Relaxed structures from a DFT study of Al on Ge's site at the 30° Shockley partial in Ge (Fd-3m)

They can include metastable forms and reference structures, such as a clean host or a free molecule. Learned potentials proposed many of the starting structures, and made any amorphous part.

The defect in the dipole's cell (AlGe575), relaxed in r2SCAN:
576
Lattice="21.4749 -19.7064 0.976 20.3655 19.7064 -0.8394 0 0 16.0607" pbc="T T T"
Ge 12.513 9.424 -0.34
Ge 28.772 10.252 -0.28
Ge 17.224 6.144 -0.165
Ge 26.496 6.96 -0.188
Ge 19.523 9.419 -0.153
Ge 26.472 9.411 -0.199
Ge 14.853 10.237 -0.219
Ge 14.874 12.707 -0.197
Ge 21.944 2.86 -0.053
Ge 17.279 3.685 -0.095
Ge 24.248 3.684 -0.078
Ge 24.189 6.139 -0.137
Ge 19.545 6.959 -0.136
Ge 21.844 10.234 -0.149
Ge 21.85 12.694 -0.119
Ge 17.212 13.525 -0.131
Ge 24.166 13.513 -0.147
Ge 24.203 15.972 -0.079
Ge 17.27 15.99 -0.049
Ge 19.612 16.811 -0.028
Ge 19.747 -0.417 0.087
Ge 15.199 0.404 0.073
Ge 22.046 0.403 0.065
Ge 12.934 -0.43 0.153
Ge 12.97 -2.901 0.286
Ge 26.895 -2.865 0.269
Ge 29.322 -6.962 0.424
Ge 10.747 -6.303 0.46
Ge 31.648 -6.105 0.524
Ge 10.74 -3.896 0.458
Ge 31.672 -3.621 0.465
Ge 8.409 -7.023 0.583
Ge 6.14 -2.895 0.699
Ge 34.017 -2.822 0.821
Ge 6.205 -0.409 0.874
Ge 3.948 0.429 0.974
Ge 41.285 -0.421 1.109
Ge 38.995 0.411 1.175
Ge 4.233 2.887 1.203
Al 34.248 -0.395 1.332
Ge 6.601 3.688 1.28
Ge 6.648 6.155 1.368
Ge 34.565 3.744 1.498
Ge 34.585 6.186 1.543
Ge 8.997 6.94 1.579
Ge 11.346 10.272 1.639
Ge 32.254 2.966 1.741
Ge 13.711 6.137 1.744
Ge 29.962 7.008 1.676
Ge 29.944 9.447 1.696
Ge 9.6 -0.653 1.792
Ge 11.434 2.811 1.752
Ge 13.755 3.671 1.831
Ge 27.669 6.152 1.807
Ge 16.04 6.958 1.826
Ge 16.027 9.423 1.803
Ge 25.314 10.226 1.817
Ge 25.312 12.678 1.841
Ge 18.459 2.862 1.938
Ge 25.422 2.864 1.929
Ge 20.772 3.679 1.943
Ge 27.717 3.697 1.865
Ge 20.713 6.137 1.881
Ge 23.026 6.954 1.871
Ge 23.001 9.41 1.856
Ge 18.355 10.24 1.85
Ge 18.369 12.704 1.88
Ge 20.697 13.519 1.897
Ge 30.076 -0.373 2.047
Ge 25.556 0.407 2.022
Ge 20.749 15.98 1.973
Ge 23.072 16.807 1.952
Ge 16.287 -0.42 2.134
Ge 23.255 -0.417 2.062
Ge 11.749 0.383 2.133
Ge 18.587 0.406 2.092
Ge 18.761 -16.819 2.196
Ge 21.083 -15.988 2.173
Ge 21.071 -3.69 2.21
Ge 16.422 -2.877 2.226
Ge 23.384 -2.873 2.214
Ge 21.14 -13.528 2.251
Ge 16.523 -12.693 2.31
Ge 23.465 -12.709 2.265
Ge 16.526 -10.242 2.335
Ge 23.483 -10.247 2.298
Ge 18.837 -9.422 2.295
Ge 25.811 -9.433 2.344
Ge 18.815 -6.966 2.281
Ge 25.8 -6.968 2.324
Ge 14.173 -6.167 2.348
Ge 21.128 -6.148 2.27
Ge 14.129 -3.712 2.292
Ge 28.092 -3.68 2.32
Ge 28.128 -6.147 2.403
Ge 9.581 -3.01 2.432
Ge 30.407 -2.808 2.387
Ge 32.241 0.605 2.381
Ge 30.493 -10.28 2.51
Ge 11.897 -9.463 2.458
Ge 11.882 -7.023 2.48
Ge 32.841 -6.948 2.567
Ge 7.254 -6.218 2.61
Ge 7.276 -3.778 2.652
Ge 35.19 -6.156 2.777
Ge 35.214 -3.688 2.823
Ge 7.579 0.376 2.799
Ge 37.586 -2.881 2.938
Ge 2.832 -0.425 2.974
Ge 0.546 0.416 3.036
Ge 37.877 -0.42 3.19
Ge 35.619 0.419 3.253
Ge 7.801 2.824 3.27
Ge 35.708 2.884 3.467
Ge 10.176 6.081 3.623
Ge 33.432 7.007 3.568
Ge 10.172 3.584 3.685
Ge 31.104 3.888 3.7
Ge 31.093 6.292 3.7
Ge 12.511 6.939 3.724
Ge 12.514 9.424 3.676
Ge 28.789 10.236 3.734
Ge 26.507 6.966 3.823
Ge 26.478 9.418 3.814
Ge 14.851 10.241 3.798
Ge 14.87 12.713 3.821
Ge 14.95 2.854 3.883
Ge 28.874 2.887 3.873
Ge 17.273 3.678 3.923
Ge 24.256 3.681 3.934
Ge 17.217 6.139 3.851
Ge 24.2 6.138 3.876
Ge 19.54 6.956 3.879
Ge 19.523 9.417 3.86
Ge 21.843 10.235 3.865
Ge 21.857 12.696 3.892
Ge 17.208 13.524 3.89
Ge 24.176 13.514 3.866
Ge 24.225 15.974 3.93
Ge 28.885 0.416 4.019
Ge 21.952 2.862 3.961
Ge 17.257 15.988 3.968
Ge 19.599 16.809 3.994
Ge 19.796 -0.415 4.089
Ge 26.627 -0.416 4.093
Ge 15.075 0.401 4.122
Ge 22.094 0.406 4.067
Ge 22.22 -16.817 4.173
Ge 17.635 -15.975 4.229
Ge 24.559 -15.987 4.194
Ge 17.595 -3.696 4.233
Ge 24.562 -3.696 4.247
Ge 19.899 -2.871 4.206
Ge 12.767 -0.456 4.231
Ge 17.676 -13.521 4.298
Ge 24.621 -13.525 4.276
Ge 19.989 -12.7 4.267
Ge 26.961 -12.714 4.341
Ge 19.997 -10.242 4.299
Ge 22.316 -9.426 4.302
Ge 15.346 -6.974 4.343
Ge 22.295 -6.967 4.287
Ge 17.652 -6.151 4.29
Ge 24.616 -6.155 4.315
Ge 12.971 -2.904 4.308
Ge 26.876 -2.865 4.286
Ge 13.069 -10.268 4.434
Ge 26.988 -10.243 4.366
Ge 15.368 -9.425 4.352
Ge 29.337 -6.945 4.437
Ge 29.327 -9.429 4.487
Ge 10.7 -6.174 4.484
Ge 31.674 -6.084 4.532
Ge 10.682 -3.711 4.49
Ge 31.687 -3.587 4.464
Ge 8.406 -7.023 4.599
Ge 6.184 -2.925 4.704
Ge 34.08 -2.837 4.85
Ge 6.403 -0.458 4.82
Ge 4.101 0.408 4.937
Ge 32.3 0.642 4.929
Ge 34.456 -0.4 5.244
Ge 41.237 -0.426 5.173
Ge 38.953 0.412 5.246
Ge 4.256 2.878 5.206
Ge 6.617 3.68 5.275
Ge 6.659 6.151 5.372
Ge 34.586 3.781 5.481
Ge 32.291 2.99 5.609
Ge 34.591 6.215 5.556
Ge 9.004 6.941 5.589
Ge 29.954 7.019 5.745
Ge 29.942 9.455 5.741
Ge 11.346 10.275 5.653
Ge 11.404 2.793 5.782
Ge 13.701 6.124 5.764
Ge 27.661 6.158 5.831
Ge 16.033 6.949 5.842
Ge 16.026 9.415 5.815
Ge 25.312 10.223 5.833
Ge 30.263 -0.361 5.939
Ge 18.464 2.862 5.949
Ge 13.737 3.652 5.851
Ge 27.707 3.703 5.874
Ge 20.715 6.138 5.893
Ge 23.029 6.953 5.882
Ge 23.001 9.409 5.869
Ge 18.356 10.233 5.864
Ge 18.376 12.696 5.891
Ge 25.307 12.673 5.862
Ge 20.703 13.516 5.908
Ge 25.414 2.867 5.954
Ge 20.775 3.68 5.955
Ge 20.759 15.977 5.979
Ge 23.085 16.808 5.958
Ge 16.325 -0.422 6.099
Ge 23.219 -0.419 6.115
Ge 18.616 0.407 6.074
Ge 25.506 0.41 6.094
Ge 18.756 -16.819 6.22
Ge 21.079 -15.985 6.196
Ge 21.067 -3.691 6.229
Ge 16.427 -2.878 6.232
Ge 23.377 -2.874 6.234
Ge 21.136 -13.525 6.269
Ge 16.532 -12.684 6.318
Ge 23.462 -12.702 6.284
Ge 23.484 -10.24 6.314
Ge 18.839 -9.419 6.312
Ge 18.813 -6.964 6.302
Ge 25.809 -6.959 6.338
Ge 21.125 -6.148 6.289
Ge 14.135 -3.715 6.312
Ge 28.105 -3.661 6.329
Ge 11.576 0.357 6.256
Ge 16.528 -10.235 6.35
Ge 11.898 -9.465 6.445
Ge 25.814 -9.425 6.362
Ge 11.886 -7.028 6.443
Ge 14.179 -6.169 6.355
Ge 28.141 -6.133 6.414
Ge 30.438 -2.8 6.395
Ge 30.495 -10.279 6.523
Ge 32.837 -6.943 6.585
Ge 7.247 -6.224 6.631
Ge 9.549 -2.999 6.58
Ge 7.253 -3.787 6.701
Ge 35.182 -6.153 6.797
Ge 35.218 -3.68 6.883
Ge 2.908 -0.424 6.933
Ge 7.395 0.414 6.923
Ge 37.581 -2.882 6.964
Ge 0.624 0.417 7.007
Ge 37.739 -0.411 7.234
Ge 9.531 -0.647 7.255
Ge 7.766 2.847 7.303
Ge 35.431 0.446 7.351
Ge 35.654 2.913 7.477
Ge 10.168 6.086 7.642
Ge 33.433 7.014 7.585
Ge 10.155 3.592 7.706
Ge 31.16 3.703 7.697
Ge 31.139 6.165 7.704
Ge 12.506 6.94 7.74
Ge 12.514 9.424 7.689
Ge 26.495 6.961 7.843
Ge 26.471 9.412 7.832
Ge 14.853 10.237 7.809
Ge 28.771 10.254 7.752
Ge 14.877 12.708 7.83
Ge 14.964 2.853 7.895
Ge 28.871 2.893 7.879
Ge 17.28 3.683 7.935
Ge 17.225 6.142 7.864
Ge 24.188 6.14 7.895
Ge 19.546 6.958 7.893
Ge 19.524 9.418 7.876
Ge 21.844 10.233 7.881
Ge 21.851 12.693 7.911
Ge 17.218 13.519 7.898
Ge 24.167 13.513 7.883
Ge 29.072 0.445 7.96
Ge 21.943 2.86 7.979
Ge 24.247 3.685 7.953
Ge 17.277 15.982 7.977
Ge 24.204 15.971 7.951
Ge 19.618 16.808 8.001
Ge 19.744 -0.417 8.12
Ge 26.764 -0.41 8.067
Ge 15.2 0.403 8.103
Ge 22.042 0.404 8.1
Ge 22.238 -16.817 8.181
Ge 17.613 -15.986 8.247
Ge 24.575 -15.989 8.198
Ge 19.89 -2.873 8.224
Ge 12.935 -0.43 8.183
Ge 17.662 -13.526 8.315
Ge 24.629 -13.527 8.284
Ge 19.981 -12.705 8.285
Ge 19.996 -10.245 8.315
Ge 22.316 -9.426 8.318
Ge 22.301 -6.965 8.302
Ge 17.641 -6.15 8.307
Ge 24.624 -6.149 8.329
Ge 17.586 -3.693 8.251
Ge 24.57 -3.688 8.26
Ge 12.97 -2.901 8.317
Ge 26.893 -2.864 8.299
Ge 26.969 -12.721 8.351
Ge 26.99 -10.249 8.379
Ge 15.362 -9.429 8.369
Ge 15.334 -6.978 8.362
Ge 13.05 -10.246 8.452
Ge 29.327 -9.431 8.501
Ge 29.331 -6.946 8.454
Ge 10.747 -6.303 8.49
Ge 10.74 -3.896 8.488
Ge 31.668 -3.591 8.492
Ge 8.409 -7.021 8.614
Ge 31.666 -6.088 8.554
Ge 6.141 -2.895 8.729
Ge 34.041 -2.832 8.897
Ge 6.209 -0.41 8.904
Ge 3.955 0.429 9.004
Ge 41.299 -0.425 9.135
Ge 39.013 0.414 9.197
Ge 4.236 2.888 9.233
Ge 6.604 3.689 9.31
Ge 34.264 -0.384 9.369
Ge 6.65 6.156 9.399
Ge 34.566 3.767 9.53
Ge 34.584 6.206 9.574
Ge 8.998 6.941 9.609
Ge 29.959 7.011 9.709
Ge 29.943 9.45 9.728
Ge 11.348 10.271 9.668
Ge 9.601 -0.654 9.822
Ge 11.435 2.81 9.782
Ge 32.261 2.998 9.755
Ge 13.712 6.136 9.774
Ge 27.668 6.154 9.839
Ge 16.029 9.419 9.829
Ge 25.313 10.227 9.848
Ge 13.755 3.67 9.861
Ge 27.716 3.698 9.897
Ge 20.712 6.138 9.912
Ge 16.041 6.955 9.853
Ge 23.026 6.955 9.902
Ge 23.001 9.411 9.887
Ge 18.357 10.237 9.88
Ge 18.372 12.7 9.911
Ge 25.312 12.678 9.873
Ge 20.699 13.517 9.927
Ge 18.458 2.862 9.969
Ge 25.421 2.866 9.961
Ge 20.771 3.68 9.974
Ge 20.751 15.977 10.004
Ge 23.074 16.806 9.982
Ge 23.255 -0.417 10.095
Ge 30.095 -0.393 10.056
Ge 18.585 0.407 10.124
Ge 25.556 0.409 10.056
Ge 18.766 -16.819 10.226
Ge 21.087 -15.988 10.202
Ge 21.07 -3.69 10.241
Ge 23.383 -2.873 10.246
Ge 16.285 -0.42 10.165
Ge 11.75 0.383 10.163
Ge 21.14 -13.528 10.281
Ge 16.527 -12.69 10.34
Ge 23.466 -12.709 10.295
Ge 23.483 -10.246 10.328
Ge 18.838 -9.421 10.325
Ge 18.815 -6.965 10.311
Ge 21.128 -6.148 10.3
Ge 14.128 -3.711 10.322
Ge 16.422 -2.877 10.257
Ge 16.527 -10.239 10.366
Ge 25.812 -9.432 10.375
Ge 25.802 -6.967 10.354
Ge 14.173 -6.166 10.378
Ge 28.13 -6.146 10.435
Ge 28.089 -3.679 10.351
Ge 30.41 -2.821 10.43
Ge 32.247 0.64 10.395
Ge 30.494 -10.278 10.539
Ge 11.896 -9.459 10.49
Ge 11.881 -7.021 10.511
Ge 9.582 -3.01 10.462
Ge 32.843 -6.949 10.598
Ge 7.254 -6.217 10.641
Ge 7.276 -3.778 10.684
Ge 35.193 -6.165 10.804
Ge 7.581 0.376 10.831
Ge 35.236 -3.696 10.89
Ge 37.606 -2.895 10.97
Ge 2.838 -0.427 11.002
Ge 0.555 0.416 11.062
Ge 37.898 -0.436 11.197
Ge 35.637 0.395 11.285
Ge 7.802 2.824 11.3
Ge 35.699 2.881 11.483
Ge 33.431 7.011 11.602
Ge 10.172 3.584 11.715
Ge 31.107 3.879 11.735
Ge 10.176 6.08 11.653
Ge 31.095 6.287 11.728
Ge 12.514 9.421 11.706
Ge 12.511 6.937 11.753
Ge 26.478 9.418 11.845
Ge 14.853 10.233 11.823
Ge 28.789 10.236 11.766
Ge 14.873 12.701 11.848
Ge 14.949 2.854 11.914
Ge 28.876 2.887 11.903
Ge 17.217 6.14 11.882
Ge 24.2 6.139 11.907
Ge 19.539 6.956 11.91
Ge 26.507 6.966 11.855
Ge 19.522 9.418 11.892
Ge 21.843 10.235 11.896
Ge 21.856 12.696 11.925
Ge 17.209 13.518 11.921
Ge 24.176 13.515 11.897
Ge 28.918 0.415 12.044
Ge 21.952 2.862 11.991
Ge 17.272 3.678 11.954
Ge 24.256 3.682 11.966
Ge 17.26 15.982 12.011
Ge 24.224 15.975 11.962
Ge 19.601 16.807 12.025
Ge 19.795 -0.414 12.12
Ge 26.649 -0.415 12.116
Ge 22.094 0.406 12.098
Ge 22.222 -16.817 12.203
Ge 24.561 -15.987 12.224
Ge 19.898 -2.871 12.237
Ge 15.074 0.401 12.153
Ge 17.635 -15.985 12.258
Ge 17.672 -13.526 12.328
Ge 24.622 -13.525 12.306
Ge 19.987 -12.704 12.298
Ge 19.995 -10.244 12.329
Ge 22.315 -9.427 12.332
Ge 22.295 -6.968 12.317
Ge 17.652 -6.151 12.32
Ge 24.617 -6.155 12.345
Ge 17.595 -3.696 12.264
Ge 24.563 -3.695 12.277
Ge 12.971 -2.903 12.339
Ge 26.879 -2.865 12.319
Ge 12.766 -0.456 12.262
Ge 26.961 -12.714 12.371
Ge 26.988 -10.244 12.397
Ge 15.368 -9.424 12.383
Ge 15.346 -6.973 12.373
Ge 13.068 -10.264 12.465
Ge 29.327 -9.431 12.518
Ge 29.337 -6.947 12.469
Ge 10.7 -6.173 12.515
Ge 10.682 -3.71 12.521
Ge 31.694 -3.597 12.504
Ge 8.406 -7.022 12.631
Ge 31.676 -6.092 12.566
Ge 6.184 -2.924 12.735
Ge 34.086 -2.852 12.9
Ge 6.402 -0.458 12.852
Ge 4.099 0.407 12.969
Ge 32.333 0.626 12.964
Ge 41.237 -0.427 13.191
Ge 4.255 2.876 13.237
Ge 34.487 -0.419 13.277
Ge 38.956 0.411 13.27
Ge 6.616 3.679 13.305
Ge 6.657 6.149 13.402
Ge 34.593 3.773 13.516
Ge 32.299 2.98 13.643
Ge 34.592 6.209 13.583
Ge 9.002 6.938 13.619
Ge 11.344 10.27 13.683
Ge 11.403 2.793 13.812
Ge 13.7 6.125 13.795
Ge 29.958 7.012 13.776
Ge 16.025 9.416 13.847
Ge 29.944 9.45 13.77
Ge 13.737 3.653 13.882
Ge 27.71 3.702 13.906
Ge 20.715 6.139 13.924
Ge 27.663 6.156 13.86
Ge 16.033 6.95 13.872
Ge 23.028 6.954 13.913
Ge 23 9.409 13.9
Ge 18.355 10.234 13.896
Ge 25.312 10.223 13.864
Ge 18.374 12.697 13.925
Ge 25.306 12.674 13.894
Ge 20.701 13.517 13.939
Ge 30.281 -0.373 13.972
Ge 18.463 2.863 13.98
Ge 25.417 2.866 13.983
Ge 20.775 3.681 13.986
Ge 20.757 15.978 14.013
Ge 23.083 16.809 13.989
Ge 16.325 -0.421 14.13
Ge 23.227 -0.418 14.141
Ge 18.615 0.408 14.105
Ge 25.518 0.409 14.118
Ge 21.079 -15.986 14.224
Ge 18.756 -16.819 14.253
Ge 21.136 -13.525 14.3
Ge 16.533 -12.686 14.35
Ge 23.461 -12.703 14.313
Ge 23.483 -10.241 14.344
Ge 18.839 -9.42 14.342
Ge 18.813 -6.965 14.331
Ge 21.126 -6.149 14.319
Ge 14.135 -3.715 14.343
Ge 21.068 -3.691 14.258
Ge 16.427 -2.878 14.263
Ge 23.379 -2.874 14.264
Ge 11.574 0.357 14.286
Ge 16.528 -10.236 14.38
Ge 25.814 -9.427 14.392
Ge 25.808 -6.96 14.368
Ge 14.179 -6.169 14.386
Ge 28.139 -6.136 14.446
Ge 28.108 -3.663 14.36
Ge 30.444 -2.814 14.436
Ge 11.898 -9.466 14.477
Ge 11.886 -7.028 14.474
Ge 30.493 -10.283 14.554
Ge 32.835 -6.952 14.62
Ge 9.548 -2.999 14.611
Ge 7.246 -6.223 14.662
Ge 7.253 -3.786 14.732
Ge 35.185 -6.174 14.82
Ge 35.214 -3.716 14.929
Ge 37.57 -2.881 14.996
Ge 2.899 -0.423 14.963
Ge 0.611 0.415 15.038
Ge 7.393 0.414 14.954
Ge 37.741 -0.405 15.248
Ge 9.529 -0.647 15.286
Ge 7.764 2.847 15.334
Ge 35.446 0.433 15.391
Ge 35.67 2.895 15.498
Ge 33.437 7.006 15.617
Ge 10.154 3.592 15.737
Ge 31.169 3.69 15.741
Ge 10.167 6.086 15.673
Ge 31.144 6.154 15.734
Ge 12.505 6.94 15.771
Ge 14.964 2.853 15.925
Ge 28.875 2.89 15.909
Ge 29.079 0.443 15.995
Ge 26.77 -0.412 16.094
Ge 22.234 -16.819 16.212
Ge 24.57 -15.992 16.228
Ge 17.614 -15.979 16.278
Ge 17.667 -13.522 16.346
Ge 24.626 -13.53 16.314
Ge 19.983 -12.702 16.316
Ge 19.998 -10.243 16.346
Ge 22.317 -9.425 16.348
Ge 22.302 -6.964 16.332
Ge 17.641 -6.151 16.337
Ge 17.587 -3.694 16.281
Ge 24.572 -3.688 16.289
Ge 19.89 -2.873 16.253
Ge 26.964 -12.727 16.381
Ge 26.985 -10.256 16.41
Ge 15.362 -9.431 16.399
Ge 15.335 -6.979 16.392
Ge 24.625 -6.149 16.359
Ge 13.052 -10.252 16.481
Ge 29.319 -9.442 16.532
